Relaxed structures: Fm-3m Ir(110) on Pm-3m TiTc(110)

4 cells of Ir(110) on 3 of TiTc(110), with [1-10] along [1-11]; the film is strained by −1.3% and −1.3% in the plane and +1.0% along its normal. The learned potential PET-MAD placed the film on the substrate, for up to three pairs of terminations. DFT then relaxed up to 6 Å on each side of the interface, with the rest of the substrate held and the rest of the film rigid, and the same atoms of each slab alone.

The interface (Ir36Tc18Ti18), relaxed in r2SCAN+rVV10:
72
Lattice="3.088 4.3672 0 -6.1761 4.3672 0 0 0 38.4" pbc="T T F"
Ti 0.002 2.178 7.435
Tc -4.63 4.365 7.374
Tc -1.542 4.365 7.374
Tc 1.546 4.365 7.374
Ti -3.086 6.545 7.435
Ti 0.002 6.545 7.435
Tc -1.541 2.183 9.502
Ti -6.172 4.366 9.521
Ti -3.084 4.366 9.521
Ti 0.004 4.366 9.521
Tc -4.629 6.55 9.502
Tc -1.541 6.55 9.502
Ti -0.002 2.183 11.681
Tc -4.632 4.367 11.678
Tc -1.544 4.367 11.678
Tc 1.544 4.367 11.678
Ti -3.09 6.55 11.681
Ti -0.002 6.55 11.681
Ti -0.005 0.005 13.839
Tc 1.535 2.185 13.85
Ti -3.084 4.361 13.836
Tc -1.537 6.547 13.847
Tc -1.544 2.181 13.875
Ti 0 4.364 13.872
Ti -3.059 2.197 16.021
Ti -0.025 2.163 16.034
Tc -4.633 4.364 16.004
Ti -3.089 6.55 15.953
Tc -1.52 4.379 16.076
Tc 1.524 4.35 16.085
Ti -3.074 4.501 18.129
Tc -1.441 6.613 18.148
Tc 1.453 2.112 18.166
Ti -3.091 8.59 18.153
Ti -0.001 4.364 18.304
Tc -1.549 2.183 18.372
Ir 0.013 1.184 20.288
Ir -3.149 3.229 20.285
Ir 1.578 3.351 20.32
Ir -1.629 5.429 20.316
Ir -0.801 3.313 21.604
Ir -3.887 5.475 21.621
Ir 0.749 5.47 21.603
Ir -2.336 7.673 21.621
Ir -0.034 1.111 22.985
Ir -3.103 3.302 22.988
Ir 1.51 3.294 23.004
Ir -1.559 5.487 23.005
Ir -0.796 3.298 24.358
Ir -3.888 5.484 24.355
Ir 0.748 5.482 24.358
Ir -2.337 7.663 24.355
Ir -0.024 1.115 25.74
Ir -3.112 3.299 25.74
Ir 1.52 3.299 25.74
Ir -1.568 5.482 25.74
Ir -0.796 3.298 27.067
Ir -3.884 5.481 27.067
Ir 0.748 5.481 27.067
Ir -2.34 7.665 27.067
Ir -0.023 1.113 28.455
Ir -3.111 3.297 28.455
Ir 1.521 3.297 28.455
Ir -1.567 5.481 28.455
Ir -0.794 3.296 29.86
Ir -3.882 5.48 29.86
Ir 0.75 5.48 29.86
Ir -2.338 7.664 29.86
Ir -0.02 1.111 31.081
Ir -3.108 3.295 31.081
Ir 1.524 3.295 31.081
Ir -1.564 5.478 31.081

The strained slab of Fm-3m Ir(110) alone (Ir36), relaxed in r2SCAN+rVV10:
36
Lattice="3.088 4.3672 0 -6.1761 4.3672 0 0 0 24" pbc="T T F"
Ir -0.018 1.11 6.649
Ir -3.106 3.293 6.649
Ir 1.526 3.293 6.649
Ir -1.562 5.477 6.649
Ir -0.791 3.293 7.88
Ir -3.879 5.477 7.88
Ir 0.753 5.477 7.88
Ir -2.335 7.66 7.88
Ir -0.019 1.11 9.292
Ir -3.107 3.294 9.292
Ir 1.525 3.294 9.292
Ir -1.563 5.477 9.292
Ir -0.791 3.294 10.647
Ir -3.879 5.478 10.647
Ir 0.753 5.478 10.647
Ir -2.335 7.661 10.647
Ir -0.019 1.111 12.009
Ir -3.107 3.295 12.009
Ir 1.525 3.295 12.009
Ir -1.563 5.478 12.009
Ir -0.791 3.294 13.336
Ir -3.879 5.477 13.336
Ir 0.753 5.477 13.336
Ir -2.335 7.661 13.336
Ir -0.018 1.11 14.724
Ir -3.106 3.293 14.724
Ir 1.526 3.293 14.724
Ir -1.562 5.477 14.724
Ir -0.789 3.293 16.129
Ir -3.877 5.476 16.129
Ir 0.756 5.476 16.129
Ir -2.333 7.66 16.129
Ir -0.015 1.107 17.35
Ir -3.103 3.291 17.35
Ir 1.529 3.291 17.35
Ir -1.559 5.474 17.35
